Relaxed structures from a DFT study of an N vacancy near the interface of pseudomorphic Al0.25Ga0.75N on GaN(0001)

They can include metastable forms and reference structures, such as a clean host or a free molecule. Learned potentials proposed many of the starting structures, and made any amorphous part.

A periodic cell (Al20Ga140N159, charge -2, net moment 1 μB), relaxed in HSE06:
319
Lattice="12.7344 0 0 0 11.0283 0 0 0 25.7721" pbc="T T T"
N 6.501 7.436 0.548
N 0.017 1.837 0.718
N 3.195 1.853 0.673
N 6.365 1.878 0.729
N 9.565 1.858 0.667
N 1.594 4.596 0.715
N 7.958 4.606 0.707
N 11.154 4.601 0.713
N 0.036 7.356 0.667
N 9.602 7.374 0.694
N 1.63 10.096 0.73
N 4.784 10.118 0.71
N 11.167 10.118 0.711
N 7.997 10.158 0.697
N 4.783 4.671 0.755
N 3.256 7.33 0.752
Ga 1.617 0.914 1.35
Ga 4.775 0.929 1.347
Ga 11.145 0.929 1.34
Ga 7.967 0.959 1.343
Ga 9.549 3.688 1.34
Ga 11.178 6.445 1.34
Ga 7.998 6.46 1.303
Ga 0.022 9.184 1.344
Ga 6.406 9.221 1.305
Ga 9.567 9.208 1.342
Ga 0.007 3.676 1.357
Ga 3.198 3.694 1.357
Ga 6.343 3.727 1.391
Ga 1.627 6.435 1.354
Ga 3.22 9.153 1.393
Ga 4.973 6.553 1.463
N 1.585 0.855 3.304
N 4.754 0.9 3.3
N 11.122 0.916 3.294
N 7.932 0.967 3.297
N 3.106 3.608 3.294
N 12.691 3.644 3.305
N 9.511 3.681 3.293
N 6.246 3.77 3.341
N 1.516 6.396 3.292
N 7.992 6.438 3.256
N 11.128 6.431 3.293
N 3.217 9.042 3.343
N 6.393 9.239 3.256
N 9.549 9.207 3.292
N 12.729 9.173 3.298
Ga 6.277 7.315 3.662
Ga 3.161 1.803 3.941
Ga 12.729 1.804 3.931
Ga 6.314 1.89 3.931
Ga 9.534 1.85 3.934
Ga 1.547 4.566 3.933
Ga 7.903 4.616 3.92
Ga 11.109 4.592 3.927
Ga 12.714 7.339 3.94
Ga 9.538 7.362 3.921
Ga 1.621 10.028 3.937
Ga 4.772 10.067 3.922
Ga 7.953 10.137 3.92
Ga 11.144 10.107 3.929
Ga 4.545 4.756 4.011
Ga 3.227 7.068 4.01
N 6.3 7.319 5.753
N 3.159 1.816 5.9
N 6.347 1.828 5.887
N 9.532 1.831 5.89
N 12.716 1.822 5.89
N 1.561 4.577 5.899
N 7.932 4.585 5.88
N 11.116 4.586 5.886
N 9.521 7.348 5.878
N 12.703 7.338 5.898
N 1.573 10.091 5.894
N 4.754 10.097 5.883
N 7.941 10.1 5.877
N 11.128 10.1 5.887
N 4.744 4.553 5.972
N 3.134 7.344 5.971
Ga 1.571 0.897 6.523
Ga 4.759 0.902 6.519
Ga 7.935 0.907 6.513
Ga 11.122 0.909 6.521
Ga 3.148 3.65 6.548
Ga 6.345 3.662 6.527
Ga 9.521 3.674 6.516
Ga 12.706 3.662 6.524
Ga 1.554 6.413 6.548
Ga 4.746 6.415 6.518
Ga 7.899 6.437 6.462
Ga 11.108 6.424 6.52
Ga 6.341 9.145 6.462
Ga 3.165 9.177 6.529
Ga 9.53 9.183 6.513
Ga 12.717 9.176 6.525
N 7.93 6.43 8.444
N 6.351 9.17 8.443
N 1.571 0.906 8.484
N 4.761 0.908 8.481
N 7.941 0.908 8.474
N 11.124 0.91 8.48
N 3.155 3.659 8.505
N 6.356 3.663 8.493
N 9.53 3.669 8.476
N 12.71 3.664 8.486
N 1.563 6.417 8.504
N 4.761 6.425 8.488
N 11.118 6.423 8.479
N 3.167 9.187 8.496
N 9.535 9.182 8.475
N 12.716 9.18 8.485
Ga 3.167 1.821 9.118
Ga 6.352 1.826 9.114
Ga 9.531 1.83 9.107
Ga 12.716 1.826 9.116
Ga 1.568 4.581 9.129
Ga 4.757 4.585 9.107
Ga 7.941 4.596 9.103
Ga 11.119 4.587 9.113
Ga 3.166 7.341 9.108
Ga 6.349 7.344 9.104
Ga 9.521 7.341 9.097
Ga 12.709 7.343 9.118
Ga 1.574 10.1 9.12
Ga 4.769 10.096 9.104
Ga 7.935 10.095 9.095
Ga 11.125 10.101 9.113
N 3.171 1.828 11.075
N 6.356 1.828 11.076
N 9.537 1.833 11.066
N 12.721 1.829 11.077
N 1.578 4.588 11.087
N 4.759 4.59 11.074
N 7.949 4.595 11.068
N 11.126 4.591 11.075
N 3.169 7.343 11.075
N 6.356 7.348 11.065
N 9.534 7.343 11.064
N 12.718 7.347 11.075
N 1.575 10.104 11.08
N 4.77 10.103 11.07
N 7.942 10.104 11.062
N 11.131 10.105 11.074
Ga 1.581 0.913 11.713
Ga 4.764 0.911 11.709
Ga 7.949 0.912 11.704
Ga 11.127 0.915 11.708
Ga 3.173 3.666 11.71
Ga 6.356 3.672 11.692
Ga 9.536 3.67 11.706
Ga 12.719 3.669 11.703
Ga 1.577 6.429 11.71
Ga 4.765 6.428 11.704
Ga 7.944 6.43 11.707
Ga 11.128 6.429 11.707
Ga 3.174 9.184 11.694
Ga 6.357 9.182 11.706
Ga 9.536 9.184 11.69
Ga 12.72 9.183 11.712
N 6.362 3.674 13.646
N 3.179 9.189 13.648
N 9.545 9.188 13.645
N 1.616 0.935 13.677
N 4.74 0.934 13.674
N 7.985 0.933 13.671
N 11.107 0.934 13.674
N 3.178 3.638 13.675
N 9.545 3.639 13.672
N 12.727 3.673 13.653
N 1.555 6.449 13.676
N 4.801 6.449 13.671
N 7.923 6.449 13.672
N 11.166 6.449 13.673
N 6.362 9.153 13.672
N 12.728 9.153 13.676
Al 3.179 1.836 14.274
Ga 6.363 1.838 14.284
Al 9.545 1.836 14.271
Ga 12.729 1.838 14.29
Ga 1.585 4.592 14.287
Ga 4.772 4.593 14.284
Ga 7.952 4.592 14.285
Ga 11.138 4.593 14.287
Ga 3.179 7.353 14.285
Al 6.362 7.351 14.271
Ga 9.545 7.353 14.286
Al 12.729 7.35 14.273
Ga 1.589 10.106 14.287
Ga 4.769 10.106 14.286
Ga 7.956 10.106 14.285
Ga 11.135 10.106 14.286
N 3.183 1.84 16.171
N 9.552 1.84 16.169
N 0.001 1.875 16.249
N 6.367 1.875 16.244
N 1.562 4.579 16.247
N 4.806 4.579 16.245
N 7.929 4.579 16.245
N 11.174 4.579 16.247
N 0.001 7.354 16.17
N 3.184 7.389 16.245
N 6.368 7.354 16.168
N 9.552 7.39 16.245
N 1.623 10.094 16.247
N 4.745 10.094 16.246
N 7.99 10.094 16.245
N 11.113 10.094 16.245
Ga 4.769 0.926 16.847
Ga 7.967 0.927 16.846
Ga 11.136 0.925 16.849
Al 0.002 3.678 16.846
Ga 3.184 3.67 16.849
Al 6.368 3.678 16.841
Ga 9.552 3.67 16.846
Ga 1.586 6.439 16.848
Ga 4.784 6.439 16.846
Ga 7.953 6.439 16.845
Ga 11.152 6.439 16.847
Ga 0.002 9.184 16.848
Al 3.185 9.192 16.843
Ga 6.368 9.185 16.846
Al 9.553 9.193 16.842
Ga 1.601 0.925 16.85
N 0.009 3.681 18.739
N 6.372 3.681 18.733
N 3.189 9.196 18.735
N 9.56 9.198 18.733
N 1.632 0.943 18.809
N 4.748 0.946 18.806
N 7.998 0.947 18.803
N 11.118 0.944 18.807
N 3.19 3.644 18.807
N 9.559 3.644 18.804
N 1.568 6.456 18.806
N 4.816 6.458 18.803
N 7.935 6.457 18.803
N 11.186 6.457 18.805
N 0.009 9.158 18.807
N 6.374 9.161 18.804
Al 3.191 1.846 19.415
Al 9.559 1.845 19.409
Ga 0.009 1.851 19.414
Ga 6.373 1.854 19.411
Ga 1.593 4.597 19.416
Ga 4.789 4.597 19.41
Ga 7.959 4.594 19.406
Ga 11.158 4.597 19.411
Al 0.011 7.358 19.412
Ga 3.192 7.366 19.41
Al 6.376 7.359 19.404
Ga 9.562 7.367 19.404
Ga 1.608 10.111 19.415
Ga 4.773 10.113 19.407
Ga 7.976 10.115 19.404
Ga 11.146 10.111 19.411
N 9.564 1.848 21.297
N 3.195 1.851 21.304
N 0.02 7.361 21.301
N 6.384 7.364 21.29
N 0.014 1.883 21.372
N 6.376 1.888 21.368
N 1.574 4.586 21.375
N 4.819 4.587 21.364
N 7.937 4.579 21.36
N 11.189 4.584 21.367
N 3.198 7.399 21.364
N 9.572 7.402 21.357
N 1.64 10.098 21.372
N 4.75 10.104 21.362
N 8.01 10.107 21.358
N 11.128 10.1 21.367
Ga 1.614 0.931 21.982
Ga 4.779 0.935 21.979
Ga 7.977 0.939 21.974
Ga 11.148 0.933 21.976
Al 0.014 3.685 21.98
Ga 3.2 3.68 21.987
Al 6.375 3.689 21.98
Ga 9.563 3.677 21.974
Ga 1.605 6.448 21.985
Ga 4.798 6.448 21.969
Ga 7.974 6.443 21.952
Ga 11.169 6.447 21.972
Ga 0.017 9.19 21.979
Al 3.199 9.195 21.982
Ga 6.381 9.203 21.953
Al 9.566 9.202 21.968
N 1.645 0.944 23.937
N 11.123 0.95 23.93
N 4.755 0.955 23.932
N 8.004 0.966 23.926
N 9.566 3.649 23.926
N 0.017 3.683 23.869
N 3.208 3.656 23.942
N 6.371 3.698 23.872
N 1.592 6.465 23.939
N 4.844 6.474 23.913
N 7.966 6.457 23.892
N 11.207 6.463 23.923
N 0.023 9.161 23.932
N 3.205 9.189 23.873
N 6.387 9.19 23.893
N 9.57 9.206 23.856
Ga 0.018 1.849 24.541
Ga 6.375 1.869 24.549
Al 9.565 1.854 24.545
Ga 1.604 4.602 24.545
Ga 7.965 4.606 24.532
Ga 11.163 4.603 24.537
Al 0.03 7.36 24.548
Al 6.416 7.384 24.48
Ga 9.577 7.371 24.522
Ga 4.786 10.118 24.535
Ga 7.983 10.13 24.524
Ga 11.158 10.116 24.535
Al 3.2 1.854 24.553
Ga 4.797 4.635 24.573
Ga 3.231 7.357 24.571
Ga 1.625 10.107 24.551

A periodic cell (Al40Ga280N319, charge +3), relaxed in HSE06:
639
Lattice="12.7344 11.0283 0 -12.7344 11.0283 0 0 0 25.7721" pbc="T T T"
N 6.398 7.371 0.644
N -0.001 1.841 0.707
N -4.779 4.595 0.706
N -1.59 4.594 0.706
N 1.59 4.594 0.71
N 4.777 4.567 0.701
N -6.369 7.353 0.662
N -3.188 7.354 0.705
N -0.004 7.353 0.665
N 3.159 7.369 0.701
N -11.142 10.105 0.706
N -7.962 10.107 0.708
N -4.774 10.105 0.706
N -1.596 10.109 0.708
N 1.591 10.111 0.709
N 4.773 10.108 0.709
N 7.963 10.112 0.708
N 11.141 10.109 0.708
N -9.553 12.864 0.665
N -6.367 12.865 0.709
N -3.184 12.867 0.663
N -0.003 12.871 0.705
N 3.184 12.867 0.663
N 6.365 12.87 0.707
N 9.552 12.869 0.661
N -4.779 15.623 0.709
N -1.592 15.622 0.706
N 1.589 15.623 0.706
N 4.776 15.623 0.706
N -3.18 18.384 0.708
N 0.002 18.38 0.661
N 3.184 18.383 0.706
Ga 4.779 6.436 0.767
Ga -3.189 3.674 1.325
Ga -0.013 3.67 1.34
Ga 3.164 3.655 1.307
Ga -4.786 6.436 1.326
Ga -1.602 6.433 1.318
Ga 1.564 6.428 1.307
Ga -9.552 9.186 1.34
Ga -6.368 9.18 1.327
Ga -3.186 9.187 1.339
Ga -0.008 9.19 1.322
Ga 3.18 9.214 1.32
Ga 6.371 9.211 1.305
Ga 9.557 9.195 1.335
Ga -11.148 11.939 1.319
Ga -7.964 11.939 1.323
Ga -4.763 11.94 1.319
Ga -1.595 11.95 1.326
Ga 1.594 11.964 1.319
Ga 4.77 11.965 1.326
Ga 7.965 11.964 1.318
Ga 11.134 11.951 1.325
Ga -6.349 14.69 1.32
Ga -3.173 14.693 1.326
Ga 0.003 14.707 1.339
Ga 3.184 14.705 1.327
Ga 6.365 14.711 1.34
Ga -4.757 17.456 1.305
Ga -1.574 17.461 1.318
Ga 1.591 17.464 1.326
Ga 4.779 17.465 1.327
Ga 0.001 20.21 1.325
N -3.186 3.677 3.286
N 0.001 3.677 3.297
N 3.165 3.67 3.28
N -4.783 6.434 3.286
N -1.607 6.426 3.281
N 1.577 6.421 3.28
N -9.554 9.191 3.295
N -6.367 9.189 3.287
N -3.18 9.186 3.294
N 0.003 9.187 3.29
N 3.188 9.205 3.288
N 6.359 9.201 3.278
N 9.545 9.189 3.297
N -11.159 11.938 3.281
N -4.758 11.938 3.281
N -1.59 11.949 3.287
N 4.772 11.944 3.289
N 11.134 11.949 3.287
N -7.962 11.952 3.29
N 1.594 11.967 3.281
N 7.958 11.966 3.281
N -6.353 14.701 3.288
N -3.188 14.704 3.289
N 0 14.708 3.294
N 3.184 14.704 3.286
N 6.364 14.707 3.294
N -4.771 17.45 3.278
N -1.577 17.454 3.281
N 1.593 17.462 3.286
N 4.776 17.464 3.286
N -0.006 20.211 3.286
Ga -0.012 1.833 3.93
Ga -4.78 4.598 3.927
Ga -1.604 4.59 3.93
Ga -3.203 7.349 3.928
Ga -6.372 7.35 3.93
Ga -0.076 7.36 3.936
Ga -11.15 10.093 3.928
Ga -7.959 10.094 3.929
Ga -4.773 10.093 3.928
Ga -1.603 10.115 3.929
Ga 11.152 10.115 3.929
Ga 1.548 10.17 3.933
Ga 7.998 10.17 3.932
Ga -9.583 12.797 3.936
Ga -6.338 12.797 3.932
Ga -3.174 12.862 3.933
Ga -0.006 12.879 3.929
Ga 3.185 12.881 3.933
Ga 6.363 12.88 3.93
Ga 9.554 12.88 3.932
Ga -1.585 15.618 3.93
Ga 1.595 15.626 3.927
Ga 4.773 15.63 3.927
Ga -3.112 18.387 3.932
Ga 0.016 18.378 3.931
Ga 3.186 18.377 3.927
Ga 1.568 4.582 3.954
Ga 4.775 10.136 3.953
Ga -4.754 15.61 3.953
Ga 4.772 4.185 4.067
Ga 2.826 7.555 4.067
Ga 6.719 7.556 4.069
N -0.002 1.837 5.883
N -4.776 4.596 5.881
N -1.593 4.596 5.883
N 1.589 4.594 5.893
N 4.773 4.587 5.893
N -6.369 7.353 5.883
N -3.184 7.352 5.881
N 0.002 7.351 5.882
N 3.175 7.355 5.894
N 6.372 7.355 5.895
N -11.145 10.109 5.881
N -7.96 10.112 5.882
N -4.776 10.11 5.881
N -1.591 10.108 5.882
N 1.593 10.107 5.88
N 4.774 10.11 5.893
N 7.954 10.107 5.88
N 11.139 10.108 5.882
N -9.552 12.87 5.882
N -6.369 12.869 5.88
N -3.185 12.865 5.884
N -0.001 12.866 5.882
N 3.182 12.866 5.885
N 6.366 12.866 5.883
N 9.549 12.866 5.883
N -4.775 15.622 5.893
N -1.594 15.624 5.883
N 1.59 15.624 5.881
N 4.774 15.624 5.882
N -3.189 18.378 5.88
N -0.002 18.38 5.883
N 3.182 18.381 5.881
Ga -3.191 3.678 6.527
Ga -0.019 3.666 6.535
Ga -4.78 6.433 6.525
Ga -1.606 6.43 6.532
Ga 4.773 6.432 6.526
Ga -9.552 9.187 6.526
Ga -6.368 9.187 6.526
Ga -3.186 9.188 6.527
Ga -0.008 9.194 6.534
Ga 9.556 9.194 6.533
Ga -11.153 11.938 6.532
Ga -7.96 11.938 6.533
Ga -4.769 11.938 6.532
Ga -1.59 11.946 6.528
Ga 11.139 11.945 6.528
Ga 1.589 11.959 6.532
Ga 4.774 11.967 6.535
Ga 7.958 11.959 6.532
Ga -3.168 14.695 6.535
Ga 0.004 14.706 6.527
Ga 3.183 14.711 6.526
Ga 6.365 14.711 6.526
Ga -1.581 17.458 6.532
Ga 1.594 17.461 6.525
Ga 4.774 17.462 6.524
Ga -0.001 20.217 6.527
Ga 3.146 3.656 6.567
Ga 1.556 6.412 6.567
Ga 3.183 9.231 6.567
Ga 6.364 9.231 6.566
Ga -6.333 14.684 6.566
Ga -4.742 17.44 6.566
N -3.185 3.676 8.476
N -0.001 3.676 8.483
N 3.182 3.677 8.491
N -4.776 6.433 8.476
N -1.591 6.433 8.478
N 1.591 6.432 8.492
N 4.774 6.433 8.457
N -9.552 9.192 8.478
N -6.368 9.192 8.476
N -3.184 9.191 8.478
N 0.001 9.189 8.478
N 3.183 9.19 8.493
N 6.365 9.19 8.491
N 9.547 9.189 8.48
N -11.143 11.949 8.478
N -7.96 11.95 8.478
N -4.778 11.949 8.478
N -1.593 11.947 8.477
N 1.591 11.945 8.478
N 4.774 11.946 8.48
N 7.957 11.945 8.478
N 11.141 11.947 8.477
N -6.368 14.705 8.493
N -3.186 14.705 8.48
N -0.002 14.704 8.479
N 3.182 14.704 8.476
N 6.366 14.703 8.478
N -4.777 17.46 8.491
N -1.596 17.462 8.478
N 1.59 17.462 8.475
N 4.774 17.462 8.475
N -0.002 20.219 8.476
Ga -0.003 1.834 9.126
Ga -4.777 4.597 9.12
Ga -1.598 4.596 9.126
Ga 1.584 4.591 9.141
Ga 4.773 4.595 9.135
Ga -6.369 7.352 9.117
Ga -3.188 7.351 9.122
Ga -0.01 7.356 9.131
Ga 3.182 7.351 9.135
Ga 6.366 7.352 9.132
Ga -11.145 10.107 9.122
Ga -7.959 10.106 9.122
Ga -4.778 10.107 9.122
Ga -1.595 10.111 9.123
Ga 1.582 10.115 9.133
Ga 4.775 10.119 9.141
Ga 7.964 10.115 9.133
Ga 11.145 10.111 9.123
Ga -9.552 12.857 9.13
Ga -6.368 12.856 9.133
Ga -3.183 12.864 9.123
Ga -0.002 12.867 9.123
Ga 3.181 12.87 9.122
Ga 6.367 12.869 9.125
Ga 9.55 12.868 9.12
Ga -4.768 15.619 9.141
Ga -1.591 15.624 9.125
Ga 1.593 15.625 9.12
Ga 4.773 15.625 9.12
Ga -3.177 18.383 9.133
Ga 0.002 18.381 9.119
Ga 3.183 18.379 9.119
N -0.001 1.836 11.075
N -4.774 4.596 11.072
N -1.595 4.597 11.075
N 1.593 4.597 11.082
N 4.772 4.6 11.076
N -3.184 7.35 11.072
N 3.185 7.348 11.076
N -6.368 7.353 11.065
N 0 7.352 11.073
N 6.363 7.35 11.071
N -11.147 10.112 11.072
N -7.958 10.112 11.072
N -4.779 10.112 11.072
N -1.59 10.11 11.073
N 1.589 10.11 11.078
N 4.776 10.11 11.082
N 7.955 10.109 11.078
N 11.143 10.11 11.073
N -9.552 12.867 11.073
N -6.369 12.865 11.078
N -3.185 12.867 11.069
N -0.001 12.863 11.073
N 3.182 12.865 11.069
N 6.366 12.863 11.074
N 9.549 12.866 11.068
N -4.775 15.625 11.082
N -1.596 15.625 11.074
N 1.593 15.625 11.071
N 4.772 15.625 11.071
N -3.186 18.378 11.078
N -0.002 18.38 11.067
N 3.182 18.378 11.071
Ga -3.187 3.674 11.716
Ga -0.004 3.674 11.711
Ga 3.182 3.672 11.725
Ga -4.78 6.435 11.714
Ga -1.593 6.434 11.72
Ga 1.587 6.435 11.725
Ga 4.776 6.434 11.73
Ga -9.552 9.189 11.703
Ga -6.368 9.187 11.715
Ga -3.185 9.19 11.705
Ga -0.003 9.189 11.722
Ga 3.181 9.191 11.713
Ga 6.367 9.188 11.725
Ga 9.551 9.191 11.711
Ga -11.143 11.947 11.72
Ga -7.962 11.946 11.722
Ga -4.773 11.947 11.72
Ga -1.594 11.948 11.717
Ga 11.138 11.948 11.717
Ga 1.592 11.95 11.72
Ga 4.772 11.952 11.722
Ga 7.96 11.95 11.72
Ga -6.368 14.703 11.713
Ga -3.182 14.7 11.722
Ga 0 14.705 11.705
Ga 3.183 14.704 11.715
Ga 6.366 14.706 11.704
Ga -4.778 17.463 11.725
Ga -1.589 17.462 11.719
Ga 1.589 17.463 11.714
Ga 4.776 17.463 11.713
Ga -0.001 20.216 11.716
N -9.552 9.191 13.648
N -3.185 9.191 13.649
N -0.001 14.704 13.649
N 6.366 14.704 13.648
N -3.185 3.641 13.672
N 3.183 3.643 13.678
N -0.001 3.677 13.653
N -4.806 6.451 13.671
N -1.562 6.451 13.674
N 1.562 6.451 13.678
N 4.804 6.451 13.681
N -6.368 9.156 13.671
N -0.001 9.155 13.677
N 3.183 9.189 13.655
N 6.366 9.154 13.678
N 9.549 9.19 13.653
N -11.113 11.965 13.675
N -7.99 11.965 13.676
N -4.747 11.965 13.674
N -1.623 11.965 13.673
N 1.621 11.964 13.675
N 4.744 11.964 13.676
N 7.988 11.964 13.674
N 11.111 11.965 13.673
N -6.37 14.706 13.655
N -3.185 14.67 13.676
N 3.182 14.669 13.671
N -4.808 17.479 13.678
N -1.564 17.479 13.674
N 1.56 17.479 13.671
N 4.804 17.479 13.67
N -0.001 20.184 13.672
Ga -0.002 1.839 14.293
Ga -4.779 4.595 14.29
Ga -1.593 4.594 14.293
Ga 1.589 4.594 14.297
Ga 4.776 4.594 14.301
Al -6.369 7.352 14.275
Ga -3.186 7.354 14.291
Al -0.002 7.352 14.281
Ga 3.182 7.354 14.301
Al 6.366 7.352 14.286
Ga -11.142 10.108 14.291
Ga -7.962 10.107 14.291
Ga -4.776 10.108 14.291
Ga -1.596 10.109 14.293
Ga 1.592 10.109 14.296
Ga 4.773 10.109 14.297
Ga 7.96 10.109 14.295
Ga 11.141 10.109 14.293
Al -9.552 12.866 14.281
Ga -6.368 12.867 14.295
Al -3.185 12.866 14.279
Ga -0.001 12.869 14.292
Al 3.182 12.868 14.278
Ga 6.366 12.87 14.292
Al 9.55 12.867 14.278
Ga -4.778 15.622 14.297
Ga -1.59 15.623 14.293
Ga 1.59 15.623 14.29
Ga 4.776 15.623 14.289
Ga -3.184 18.382 14.295
Al 0 18.381 14.277
Ga 3.183 18.382 14.289
N -0.001 1.873 16.247
N -4.807 4.578 16.245
N -1.563 4.578 16.247
N -6.368 7.352 16.169
N -3.185 7.387 16.246
N 0 7.352 16.175
N 6.365 7.352 16.18
N -11.113 10.092 16.246
N -7.99 10.092 16.246
N -4.746 10.092 16.246
N -1.623 10.092 16.247
N 11.111 10.092 16.247
N -9.552 12.868 16.175
N -3.185 12.866 16.172
N -0.001 12.901 16.246
N 3.182 12.867 16.172
N 6.366 12.902 16.247
N 9.55 12.866 16.171
N -1.562 15.606 16.247
N 1.56 15.606 16.245
N 4.805 15.606 16.244
N -3.186 18.415 16.25
N -0.001 18.381 16.17
N 3.182 18.416 16.244
N 1.561 4.578 16.253
N 4.804 4.579 16.255
N 3.183 7.387 16.256
N 1.622 10.091 16.25
N 4.744 10.091 16.253
N 7.987 10.091 16.25
N -6.368 12.902 16.25
N -4.808 15.606 16.253
Ga -3.186 3.668 16.848
Al -0.003 3.675 16.845
Ga -4.785 6.437 16.846
Ga -1.588 6.437 16.848
Al -9.552 9.19 16.843
Ga -6.368 9.181 16.847
Al -3.185 9.19 16.844
Ga -0.002 9.183 16.849
Al 9.551 9.191 16.845
Ga -7.967 11.95 16.849
Ga -11.137 11.95 16.848
Ga -4.769 11.95 16.848
Ga -1.6 11.952 16.848
Ga 1.598 11.953 16.848
Ga 4.767 11.954 16.848
Ga 7.965 11.953 16.848
Ga 11.134 11.951 16.848
Ga -3.183 14.695 16.849
Al 0 14.705 16.844
Ga 3.183 14.698 16.847
Al 6.366 14.706 16.843
Ga -1.584 17.465 16.848
Ga 1.584 17.466 16.846
Ga 4.781 17.466 16.846
Ga -0.001 20.21 16.847
Ga 3.183 3.667 16.853
Ga 1.583 6.438 16.854
Ga 4.782 6.437 16.857
Al 3.182 9.191 16.85
Ga 6.367 9.182 16.854
Al -6.368 14.704 16.85
Ga -4.783 17.466 16.854
N -0.002 3.676 18.739
N -9.552 9.19 18.736
N -3.185 9.19 18.737
N 3.182 9.189 18.747
N 9.551 9.191 18.738
N -6.37 14.705 18.747
N 0 14.705 18.737
N 6.366 14.705 18.736
N -3.185 3.639 18.806
N 3.184 3.639 18.816
N -4.809 6.452 18.804
N -1.561 6.452 18.806
N 1.559 6.453 18.816
N 4.806 6.452 18.822
N -6.368 9.153 18.805
N -0.002 9.154 18.808
N 6.367 9.152 18.816
N -11.112 11.966 18.807
N -7.992 11.965 18.807
N -4.744 11.965 18.807
N -1.625 11.966 18.807
N 1.623 11.967 18.807
N 4.742 11.968 18.807
N 7.99 11.967 18.807
N 11.109 11.966 18.806
N -3.184 14.666 18.807
N 3.183 14.668 18.805
N -4.81 17.481 18.816
N -1.559 17.48 18.806
N 1.559 17.48 18.804
N 4.807 17.48 18.804
N -0.001 20.181 18.806
Ga -0.002 1.844 19.405
Ga -4.784 4.593 19.404
Ga -1.589 4.592 19.405
Ga 1.58 4.589 19.403
Ga 4.781 4.591 19.412
Al -6.369 7.352 19.404
Ga -3.187 7.36 19.404
Al -0.006 7.354 19.404
Ga 3.182 7.361 19.412
Al 6.367 7.353 19.414
Ga -11.136 10.104 19.404
Ga -7.967 10.102 19.404
Ga -4.771 10.104 19.404
Ga -1.602 10.106 19.405
Ga 1.593 10.109 19.404
Ga 4.768 10.111 19.403
Ga 7.968 10.109 19.403
Ga 11.137 10.106 19.405
Al -9.552 12.861 19.404
Ga -6.368 12.868 19.404
Al -3.184 12.865 19.405
Ga -0.002 12.875 19.405
Al 3.182 12.869 19.404
Ga 6.367 12.877 19.404
Al 9.55 12.868 19.404
Ga -4.779 15.618 19.403
Ga -1.584 15.62 19.404
Ga 1.585 15.621 19.404
Ga 4.781 15.621 19.404
Ga -3.18 18.39 19.403
Al 0.001 18.381 19.404
Ga 3.183 18.387 19.404
N -6.369 7.352 21.296
N -0.006 7.354 21.298
N 6.364 7.351 21.321
N -9.552 12.861 21.298
N -3.184 12.865 21.298
N 3.182 12.868 21.298
N 9.551 12.868 21.297
N 0.001 18.381 21.296
N -0.001 1.874 21.368
N -4.809 4.577 21.366
N -1.562 4.577 21.367
N 1.555 4.574 21.368
N 4.806 4.578 21.392
N -3.186 7.389 21.366
N 3.184 7.388 21.392
N -11.111 10.089 21.366
N -7.992 10.089 21.367
N -4.744 10.089 21.366
N -1.626 10.091 21.367
N 1.619 10.094 21.367
N 4.742 10.096 21.368
N 7.994 10.094 21.367
N 11.111 10.091 21.367
N -6.368 12.899 21.367
N -0.002 12.905 21.367
N 6.367 12.906 21.367
N -4.805 15.603 21.368
N -1.56 15.605 21.367
N 1.559 15.606 21.366
N 4.807 15.606 21.365
N -3.18 18.42 21.367
N 3.183 18.418 21.365
Ga 3.171 3.657 21.95
Ga 1.568 6.432 21.95
Ga -3.187 3.67 21.962
Al -0.008 3.673 21.964
Ga -4.786 6.438 21.962
Ga -1.593 6.437 21.962
Ga 4.782 6.438 21.967
Al -9.551 9.188 21.965
Ga -6.368 9.179 21.963
Al -3.186 9.189 21.964
Ga -0.005 9.185 21.962
Al 3.18 9.205 21.955
Ga 6.37 9.199 21.95
Al 9.554 9.193 21.963
Ga -11.14 11.946 21.962
Ga -7.967 11.945 21.962
Ga -4.766 11.946 21.961
Ga -1.599 11.951 21.962
Ga 1.597 11.958 21.961
Ga 4.767 11.961 21.961
Ga 7.967 11.958 21.961
Ga 11.133 11.951 21.962
Al -6.357 14.694 21.955
Ga -3.177 14.692 21.961
Al 0.002 14.706 21.964
Ga 3.183 14.7 21.963
Al 6.366 14.708 21.965
Ga -4.768 17.461 21.95
Ga -1.579 17.465 21.961
Ga 1.586 17.466 21.962
Ga 4.782 17.466 21.963
Ga 0 20.209 21.962
N -3.186 3.639 23.924
N 3.168 3.623 23.922
N -0.004 3.675 23.864
N 1.538 6.447 23.922
N -4.813 6.453 23.924
N -1.564 6.452 23.926
N -6.368 9.15 23.925
N -9.552 9.189 23.862
N -3.184 9.189 23.862
N -0.002 9.152 23.928
N 3.179 9.211 23.859
N 6.371 9.17 23.919
N 9.552 9.192 23.864
N -11.114 11.962 23.926
N -7.994 11.965 23.928
N -4.738 11.962 23.926
N -1.626 11.967 23.925
N 1.624 11.973 23.926
N 4.74 11.972 23.926
N 7.993 11.974 23.925
N 11.106 11.967 23.925
N -6.353 14.691 23.859
N -3.181 14.663 23.926
N 0 14.706 23.862
N 3.183 14.667 23.924
N 6.366 14.707 23.862
N -4.792 17.476 23.919
N -1.553 17.48 23.925
N 1.559 17.481 23.924
N 4.809 17.482 23.924
N -0.002 20.178 23.924
N 4.808 6.453 24.007
Ga -0.004 1.839 24.519
Ga 4.778 4.524 24.452
Ga -4.783 4.595 24.52
Ga -1.595 4.592 24.518
Ga 1.574 4.585 24.514
Al -6.37 7.351 24.531
Ga -3.192 7.356 24.518
Al -0.021 7.356 24.527
Ga 3.124 7.391 24.452
Al 6.421 7.384 24.47
Ga -11.14 10.1 24.519
Ga -7.964 10.099 24.52
Ga -4.772 10.1 24.519
Ga -1.602 10.109 24.519
Ga 1.581 10.124 24.517
Ga 4.773 10.123 24.512
Ga 7.975 10.123 24.515
Ga 11.143 10.109 24.519
Al -9.558 12.847 24.527
Ga -6.362 12.849 24.517
Al -3.181 12.863 24.529
Ga -0.004 12.877 24.518
Al 3.182 12.874 24.529
Ga 6.367 12.88 24.519
Al 9.552 12.872 24.529
Ga -4.766 15.616 24.511
Ga -1.583 15.62 24.518
Ga 1.589 15.623 24.52
Ga 4.778 15.624 24.52
Ga -3.164 18.39 24.515
Al 0.006 18.38 24.529
Ga 3.185 18.383 24.52
